Relaxed structures: amorphous As27Ge18Sb5Te50

A learned potential made each cell by melting and quenching, and DFT then relaxed it at 0 K.

A cell of the glass, with its volume free (As27Ge18Sb5Te50), relaxed in r2SCAN+rVV10:
100
Lattice="14.7832 0 0 0 14.7832 0 0 0 14.7832" pbc="T T T"
Te 13.515 1.566 0.278
Te 2.123 2.05 0.276
Te 0.987 6.128 0.343
Ge 9.933 11.056 0.315
Te 8.428 5.704 0.434
Sb 11.294 5.954 0.482
Te 4.662 5.073 0.59
Te 3.507 10.631 0.678
Te 7.203 9.794 1.343
Ge 5.502 2.758 1.39
As 13.037 13.993 1.423
As 5.806 14.308 1.431
Te 0.664 12.88 1.6
As 2.336 4.355 1.674
Te 11.635 8.308 2.002
As 3.832 1.088 2.118
Ge 7.925 7.481 2.264
Te 10.529 12.013 2.867
Te 13.759 4.477 3.136
Te 1.487 7.883 3.127
Te 9.206 14.444 3.21
Ge 6.89 13.101 3.479
As 5.999 6.66 3.568
Te 6.868 2.598 3.696
As 9.825 7.869 3.815
Sb 8.034 10.631 3.935
Te 10.143 5.293 4.269
Te 13.895 0.468 4.443
As 1.514 1.94 4.39
Ge 7.557 5.012 4.563
Ge 0.1 6.269 4.662
Te 3.817 4.068 4.88
Te 3.444 11.379 4.92
Te 13.932 10.811 5.014
Ge 1.568 9.59 5.126
Ge 13.271 2.905 5.219
Te 5.94 8.563 5.368
Te 3.288 0.426 5.635
Sb 1.347 13.121 5.56
Te 6.203 13.572 6
Te 12.98 7.242 6.2
Te 11.016 2.518 6.546
As 0.544 2.68 6.549
Te 1.714 5.059 6.516
Ge 5.217 2.642 6.841
Te 8.298 12.116 7.122
Te 7.257 4.726 7.182
As 9.646 14.392 7.363
As 5.004 6.084 7.527
Te 2.2 8.595 7.495
Ge 13.779 10.873 7.638
Ge 14.434 8.509 8.027
As 10.992 4.573 8.245
Te 7.547 8.692 8.269
Te 0.864 12.611 8.426
As 11.531 11.436 8.517
Ge 3.509 11.634 8.601
Te 7.926 0.978 8.785
Te 13.569 4.86 8.78
Te 4.006 3.987 8.891
As 11.417 13.917 9.058
Te 3.669 14.423 9.101
As 5.338 7.739 9.349
Te 11.464 8.153 9.457
As 14.204 1.342 9.855
As 10.632 2.908 10.123
As 14.046 7.645 10.278
Te 8.526 10.023 10.577
Te 1.76 2.156 10.692
Te 2.246 6.734 10.719
Ge 12.991 3.253 10.787
As 8.392 6.331 10.775
As 11.874 10.385 10.772
As 10.039 13.264 11.026
As 14.378 10.019 11.09
As 6.492 13.101 11.062
As 5.939 6.13 11.164
As 8.22 0.107 11.257
Te 3.662 10.749 11.301
Ge 4.672 14.693 11.481
Te 13.917 14.287 11.693
Te 5.434 2.443 11.786
Te 9.178 4.141 11.963
As 1.833 12.5 12.139
Sb 1.815 4.448 12.47
Ge 11.495 14.411 12.614
Sb 8.8 8.14 12.729
Te 11.557 7.249 12.783
Ge 2.827 8.39 12.806
Te 13.848 4.418 12.944
Te 5.512 7.849 13.118
As 6.661 11.815 13.178
As 3.143 14.174 13.35
Te 14.36 9.374 13.659
Te 6.79 1.58 14.125
Te 12.324 12.428 14.139
Te 10.873 1.617 14.205
Ge 1.248 11.359 14.296
Ge 4.773 12.746 14.525
Te 8.445 13.216 14.478

A cell of the glass, with its volume free (As27Ge18Sb5Te50), relaxed in r2SCAN+rVV10:
100
Lattice="14.7038 0 0 0 14.7038 0 0 0 14.7038" pbc="T T T"
Sb 1.928 1.137 0.003
Ge 6.168 0.11 0.067
As 14.059 4.954 0.053
Te 5.36 6.045 0.145
Ge 10.86 5.364 0.294
Te 9.734 2.975 0.375
Te 9.032 7.207 0.442
As 6.074 2.462 0.737
Te 3.687 9.701 0.654
Ge 3.263 4.563 0.852
Te 14 1.924 1
Sb 10.143 9.659 1.449
Te 7.369 10.263 1.394
Te 1.589 13.4 1.463
As 3.774 2.32 1.744
Te 1.243 9.983 2.033
Te 10.835 12.953 2.026
As 12.568 5.166 2.081
Te 5.302 13.468 2.142
Te 1.565 5.633 2.498
Te 13.015 7.733 2.48
As 4.116 7.884 2.569
Ge 7.12 1.794 2.906
As 7.809 14.09 2.935
Te 13.114 11.627 3.01
Te 9.314 3.168 3.129
Ge 6.308 8.755 3.28
As 14.62 14.27 3.397
Te 7.52 6.463 3.496
Te 1.576 1.622 4.14
As 2.273 8.639 4.084
Te 9.872 9.665 4.357
Ge 2.559 4.418 4.721
Ge 11.026 12.213 4.652
Te 12.143 1.636 4.852
Te 5.486 2.254 4.916
Ge 11.97 8.109 4.868
Te 3.143 12.69 4.996
Te 6.102 10.267 5.383
As 0.572 12.854 5.415
Te 8.217 13.756 5.479
Te 10.968 5.836 5.614
Ge 3.501 10.191 5.602
Ge 14.415 2.505 5.732
Te 3.939 6.556 5.882
Sb 6.572 5.464 5.956
Te 0.276 5.083 6.059
Te 13.919 9.006 6.432
Ge 7.183 1.196 6.624
Te 9.029 3.068 6.584
As 1.396 14.61 7.011
As 12.788 11.286 7.076
As 12.106 0.425 7.229
Te 7.267 7.785 7.688
As 14.302 1.37 7.924
Te 5.238 12.967 8.027
Te 2.832 9.579 8.067
Te 10.525 10.318 8.111
Te 2.974 2.919 8.207
Ge 10.498 6.078 8.183
Ge 10.783 2.244 8.392
As 6.147 0.619 8.826
Ge 0.704 4.278 8.847
Sb 4.431 7.177 8.826
Te 6.013 4.277 9.057
Ge 8.169 5.726 9.117
Te 1.587 13.027 9.125
Te 12.188 4.325 9.195
Ge 13.944 11.94 9.247
As 11.435 8.131 9.302
Te 6.987 11.206 9.306
Te 8.324 14.234 9.858
Te 1.602 6.763 10.158
Te 12.318 13.812 10.233
As 14.045 9.853 10.543
As 2.747 1.784 10.585
Te 9.516 1.921 10.635
As 4.846 10.927 10.945
As 9.68 8.465 11.092
Te 0.299 2.484 11.317
Te 8.794 6.064 11.611
Te 5.569 8.428 11.652
As 12.032 10.708 11.746
Sb 14.459 14.349 12.04
Te 4.132 3.498 12.121
As 12.961 6.993 12.082
Te 4.894 14.296 12.573
As 0.615 10.079 12.707
Ge 1.74 6.429 12.759
Te 2.474 11.887 12.753
As 11.335 8.64 12.93
Te 8.41 11.86 12.918
As 12.195 4.802 13.027
As 5.693 11.824 13.117
As 1.981 4.076 13.528
Ge 3.826 7.652 13.494
Te 12.427 0.758 13.705
Te 13.477 11.711 13.723
As 14.515 7.377 13.978
Te 8.698 14.351 14.127

A cell of the glass, with its volume free (As27Ge18Sb5Te50), relaxed in r2SCAN+rVV10:
100
Lattice="14.7487 0 0 0 14.7487 0 0 0 14.7487" pbc="T T T"
Te 9.643 14.52 0.088
As 12.655 11.818 0.28
Te 7.325 7.363 0.42
Ge 4.346 2.126 0.506
Te 11.168 6.974 0.526
Te 5.715 10.059 0.785
Te 3.744 12.249 0.972
Ge 6.394 5.003 1.183
Te 3.42 6.912 1.163
Te 8.829 4.061 1.306
Te 1.948 2.675 1.465
Te 12.448 2.898 1.508
Te 14.29 10.289 1.738
Ge 8.496 1.531 1.762
Te 5.989 0.675 2.021
Te 10.479 9.022 2.408
Te 0.358 14.243 2.411
Te 14.419 5.924 2.793
Ge 8.596 7.038 2.881
Te 2.48 8.542 3.249
Ge 6.693 10.436 3.22
Te 5.002 4.81 3.394
Sb 11.833 5.083 3.398
As 13.599 1.277 3.838
As 11.547 14.545 3.858
As 8.872 11.344 4.034
Te 9.69 1.621 4.143
Sb 14.418 8.239 4.349
Te 6.643 8.125 4.367
As 7.559 13.439 4.404
As 5.439 12.136 4.518
As 6.795 3.315 4.698
Ge 0.291 13.082 4.717
Te 2.069 3.689 4.986
Te 11.365 8.064 4.952
Te 12.955 11.585 5.17
Te 2.266 11.606 5.563
Te 12.469 3.651 5.832
Te 8.331 5.053 5.917
Te 4.593 0.318 5.955
As 8.425 9.989 6.09
Te 14.679 0.442 6.258
Ge 0.104 4.604 6.429
Sb 11.912 13.927 6.521
As 0.349 7.017 6.643
As 5.798 2.483 6.829
Te 5.994 10.867 6.773
Ge 3.733 3.779 6.963
Sb 7.633 13.715 7.12
As 0.569 10.539 7.247
Te 4.421 6.281 7.359
Te 9.321 1.294 7.483
Te 9.798 11.897 7.585
As 7 6.379 7.802
Te 12.801 7.011 7.883
Ge 4.008 13.685 8.28
Te 2.704 9.859 8.718
Ge 2.496 2.884 8.9
Te 14.394 12.459 8.9
Te 0.198 4.104 9.02
Te 2.05 0.395 9.434
As 7.449 4.659 9.519
As 9.847 5.446 9.518
As 1.627 7.644 9.511
Te 12.49 10.57 9.498
Te 12.759 1.536 9.652
Ge 13.941 8.367 9.906
Te 6.029 14.631 9.857
As 9.09 1.38 10.139
Ge 10.745 3.209 10.258
As 10.988 14.601 10.726
Te 3.878 3.916 10.848
Te 6.847 8.602 10.926
As 9.498 8.647 11.13
Ge 5.098 1.707 11.449
Te 4.184 11.828 11.474
As 6.935 6.031 11.554
Te 12.884 6.762 11.736
As 9.438 6.263 11.843
Te 2.916 7.432 11.794
Te 14.426 13.82 12.025
Te 8.514 11.918 12.232
Te 14.62 2.935 12.67
As 0.554 10.217 12.717
Te 7.061 2.616 12.901
Te 10.655 3.395 12.909
Ge 11.333 0.861 12.996
As 11.894 10.529 13.054
Sb 3.15 9.898 13.235
Te 3.52 0.516 13.276
As 9.531 9.794 13.37
Ge 5.078 13.129 13.628
Ge 12.786 8.374 13.787
As 13.703 0.809 13.854
As 5.17 4.084 13.998
Ge 12.971 4.52 14.095
As 0.171 12.252 14.106
Te 1.763 4.941 14.636
As 0.292 8.632 14.62
Ge 7.452 12.648 14.585

A cell of the glass, with its volume free (As27Ge18Sb5Te50), relaxed in r2SCAN+rVV10:
100
Lattice="14.6469 0 0 0 14.6469 0 0 0 14.6469" pbc="T T T"
Te 13.816 12.729 0.011
As 3.323 13.519 0.112
Ge 13.134 6.37 0.364
As 13.872 8.682 0.636
As 0.255 4.696 0.718
As 6.643 2.761 1.048
Te 10.132 1.81 1.121
As 8.769 5.928 1.181
Te 3.981 2.771 1.38
As 11.154 5.206 1.42
Te 6.31 8.728 1.447
Te 0.6 0.538 1.482
Te 10.739 9.451 1.541
Te 3.31 6.588 1.619
Ge 4.49 0.221 1.808
As 6.944 0.472 2.073
Ge 8.654 8.083 2.378
Te 0.787 11.191 2.938
Te 5.357 10.849 2.966
Te 7.538 4.524 3.116
Te 1.242 5.255 3.066
As 14.559 8.673 3.055
Te 11.955 13.896 3.185
Ge 10.607 3.289 3.314
Te 13.45 2.909 3.713
As 12.123 8.803 3.707
As 10.153 12.038 3.815
Te 3.696 13.815 4.067
Te 4.253 3.456 4.55
Ge 13.642 12.299 4.464
Te 3.866 7.442 4.796
Te 8.563 8.205 4.988
Ge 10.795 6.186 5.184
As 11.834 10.765 5.228
Te 9.25 1.347 5.258
Sb 1.977 1.466 5.292
As 4.908 9.763 5.372
Sb 5.75 0.504 5.648
Ge 7.148 5.958 5.606
Ge 12.199 0.615 5.725
Ge 9.232 13.407 5.693
As 12.832 4.444 5.77
Sb 2.565 11.048 6.075
As 0.418 5.444 6.241
Te 0.096 13.77 6.334
Te 0.301 9.271 6.392
Te 6.881 12.733 6.659
Te 9.17 4.61 6.779
As 4.926 6.684 7.063
Te 11.84 7.707 7.231
Te 4.335 4.099 7.294
Te 3.606 0.734 7.533
Te 11.15 13.393 7.516
As 12.934 2.737 7.564
Te 0.942 3.24 7.654
As 14.452 7.092 7.991
Te 8.932 9.969 8.017
Te 2.633 6.863 8.711
Te 3.488 11.308 8.707
Sb 9.448 1.086 8.796
Ge 10.43 6.077 8.995
Sb 6.415 9.137 9.143
Te 6.849 2.423 9.167
Te 13.457 11.43 9.368
Te 12.509 4.311 9.614
Te 7.145 6.435 9.755
Ge 2.252 9.253 9.87
As 8.284 13.533 9.9
Ge 9.839 10.001 10.463
Ge 6.622 0.444 10.796
Te 0.477 14.527 10.769
Ge 11.486 11.807 11.047
Te 4.251 14.047 11.015
Te 11.078 1.421 11.187
Te 2.293 3.763 11.188
Te 11.298 7.876 11.219
As 0.067 9.893 11.215
Ge 10.021 13.728 11.644
Te 3.889 8.349 11.747
Te 7.454 10.034 11.731
Te 4.966 4.063 11.779
Ge 7.398 7.314 12.208
Te 1.764 11.549 12.348
Te 9.476 4.516 12.411
Ge 1.609 1.54 12.47
Te 13.391 5.654 12.528
As 13.285 14.445 12.748
Te 7.357 1.583 13.054
As 3.838 0.753 13.198
As 9.667 6.982 13.167
Te 12.445 10.655 13.182
As 0.938 8.157 13.572
Te 5.733 5.889 13.796
As 2.92 9.679 13.832
As 14.3 1.741 14.012
As 1.969 5.949 14.094
Te 9.568 12.772 14.087
As 11.304 3.623 14.152
Te 5.55 12.2 14.209
Ge 7.345 14.06 14.514

A cell of the glass, with its volume free (As27Ge18Sb5Te50), relaxed in r2SCAN+rVV10:
100
Lattice="14.6182 0 0 0 14.6182 0 0 0 14.6182" pbc="T T T"
Te 1.406 5.097 0.346
Ge 9.74 1.214 0.363
Te 1.289 0.835 0.553
Te 8.109 9.801 0.648
As 3.865 6.015 0.701
As 4.477 3.065 0.8
Te 10.649 13.428 0.802
Te 11.361 3.184 0.952
Te 4.794 13.724 0.965
Te 1.115 11.547 1.081
Te 7.544 1.868 1.538
As 6.202 8.289 1.574
Te 2.61 8.145 1.795
Te 10.46 8.514 1.803
As 4.478 10.11 1.762
Sb 14.571 2.828 2.25
As 3.548 1.401 2.514
Sb 13.358 11.152 2.556
Te 6.7 12.456 2.677
Te 13.351 8.378 3.105
Te 8.954 6.196 3.52
Te 13.288 0.656 3.597
Te 12.977 5.112 3.882
Ge 6.788 7.616 3.933
Te 2.133 3.138 4.036
Te 2.647 13.483 4.039
Te 4.783 5.88 4.188
Te 5.589 1.592 4.302
Te 9.542 2.229 4.435
As 7.579 4.052 4.423
Te 8.595 10.84 4.592
Ge 5.071 12.641 4.845
Te 4.26 10.098 5.016
Te 14.427 11.334 5.408
As 10.93 13.49 5.437
Ge 11.495 3.602 5.495
Te 1.356 7.288 5.66
Ge 0.263 4.773 5.827
As 11.811 11.183 5.84
As 13.35 1.966 5.852
Ge 13.652 8.693 5.873
Sb 6.733 9.228 6.13
As 2.137 0.064 6.326
As 8.717 12.825 6.359
Ge 4.22 1.448 6.483
Ge 5.084 5.535 6.785
Te 9.858 7.635 6.981
Ge 12.059 0.322 7.121
Te 7.4 4.384 7.066
Ge 5.616 12.78 7.396
Ge 10.702 5.006 7.494
Te 3.193 3.722 7.559
Te 6.262 0.736 7.888
Te 2.989 12.832 7.971
Te 13.375 5.315 8.239
Te 4.597 7.558 8.31
As 9.176 11.345 8.324
As 11.669 11.406 8.294
Ge 1.832 7.159 8.404
Te 13.849 13.781 8.616
Te 1.04 9.754 8.744
Te 10.867 1.976 8.814
As 0.587 1.393 8.929
As 12.075 9.074 9.06
As 8.677 7.462 9.306
Ge 13.259 2.926 9.492
As 9.033 13.389 9.716
Te 5.859 10.845 9.927
Ge 4.071 3.483 10.112
Te 6.643 3.953 10.285
Te 9.878 5.219 10.299
As 6.707 13.283 10.634
As 13.883 9.647 10.672
Te 10.063 9.157 10.773
Te 3.877 1.013 10.852
As 1.342 12.882 11.121
As 1.283 0.787 11.291
Te 2.46 5.141 11.278
Te 13.859 7.248 11.696
As 10.106 12.591 11.837
As 11.61 14.598 11.835
Te 13.547 3.19 12.094
Te 9.482 1.733 12.398
Te 2.54 9.033 12.427
Te 6.566 9.69 12.435
Te 13.609 12.424 12.511
Sb 4.632 6.409 12.646
As 6.122 4.1 12.913
Sb 10.221 6.32 12.887
Te 3.37 12.86 12.938
Ge 11.163 3.771 13.029
Te 7.829 13.191 13.052
Ge 4.352 10.439 13.717
As 2.508 2.845 13.922
As 12.717 14.44 14.048
Te 7.857 5.623 14.231
As 5.833 1.315 14.27
Ge 13.491 7.729 14.342
Ge 0.992 9.147 14.522
Te 11.939 9.976 14.493

A cell of the glass, with its volume free (As27Ge18Sb5Te50), relaxed in r2SCAN+rVV10:
100
Lattice="14.7054 0 0 0 14.7054 0 0 0 14.7054" pbc="T T T"
As 6.081 5.934 0.203
Te 8.453 7.114 0.185
Te 8.986 11.527 0.376
As 2.679 5.88 0.778
Te 12.095 9.794 0.76
Te 0.989 12.416 0.798
As 7.141 2.626 1.015
Ge 13.864 3.71 0.987
Te 8.348 0.242 1.067
As 13.293 6.127 1.066
As 5.078 10.065 1.139
Ge 2.359 1.166 1.155
As 12.109 1.952 1.3
As 0.955 9.055 1.674
Ge 7.401 10.357 2.137
As 0.744 6.679 2.219
Ge 3.869 13.479 2.22
Te 4.65 6.878 2.387
Te 1.106 3.128 2.6
Te 11.727 13.248 2.656
As 6.498 13.893 2.725
Te 5.209 2.546 2.784
Ge 14.08 12.085 2.835
Te 8.428 8.105 2.913
As 13.612 9.65 2.977
Te 3.841 10.941 3.236
Te 10.065 4.918 3.364
Ge 11.414 2.61 3.611
Te 7.664 12.042 4.126
As 6.216 0.84 4.539
Ge 5.914 5.336 4.551
Te 9.466 1.243 4.695
Te 13.377 6.401 4.771
Te 2.69 7.86 4.768
Te 0.566 13.274 4.841
Te 3.923 14.35 4.914
Te 13.622 2.147 4.995
As 11.007 12.818 5.121
Te 10.681 10.194 5.173
Sb 8.432 3.774 5.513
As 1.972 5.466 5.558
Sb 10.785 6.683 5.8
As 4.106 4.231 5.948
Te 6.796 7.434 6.073
Te 0.367 10.019 6.344
Ge 13.136 13.167 6.339
Ge 14.257 7.598 6.902
Te 4.803 10.764 6.884
Te 12.599 0.877 7.253
Te 2.132 1.231 7.449
Te 10.457 4.443 7.406
As 4.784 8.058 7.64
As 11.134 10.27 7.748
Te 6.861 12.858 7.691
As 1.364 6.211 7.886
Ge 4.821 5.4 8.004
As 13.386 11.361 8.026
As 5.902 1.744 8.193
Te 12.028 7.852 8.341
Te 14.276 4.389 8.47
Te 7.061 4.031 8.638
Sb 2.461 10.08 8.733
Te 8.153 0.581 8.754
Sb 3.475 13.812 8.81
As 1.181 12.419 9.107
Te 11.166 13.409 9.457
Sb 1.134 2.424 9.793
Ge 5.884 8.335 9.881
Te 8.321 9.278 9.859
Ge 7.024 11.571 9.927
Te 3.331 4.21 10.253
Te 0.533 8.451 10.448
Ge 4.922 2.049 10.462
Te 10.949 2.398 10.677
Te 4.658 10.541 10.852
Ge 12.849 0.238 11.036
Te 3.383 0.165 11.455
As 5.853 6.406 11.455
Ge 10.33 12.396 11.695
Te 0.523 12.505 11.67
Te 8.415 6.224 11.8
As 7.898 12.953 11.82
Ge 14.013 10.171 11.875
Te 11.997 6.377 12.022
Te 11.317 9.959 11.954
Te 6.814 2.813 12.129
Ge 12.099 3.842 12.513
Ge 9.44 1.145 12.736
Te 14.568 3.152 13.203
As 7.194 11.062 13.249
Te 11.628 13.966 13.357
As 14.179 6.629 13.546
Te 2.806 7.656 13.523
As 5.428 7.831 13.472
Te 3.432 2.86 14.045
As 5.674 1.455 14.08
As 14.236 9.06 14.194
Te 5.037 12.223 14.316
Te 0.295 0.181 14.388
Te 10.373 3.271 14.487
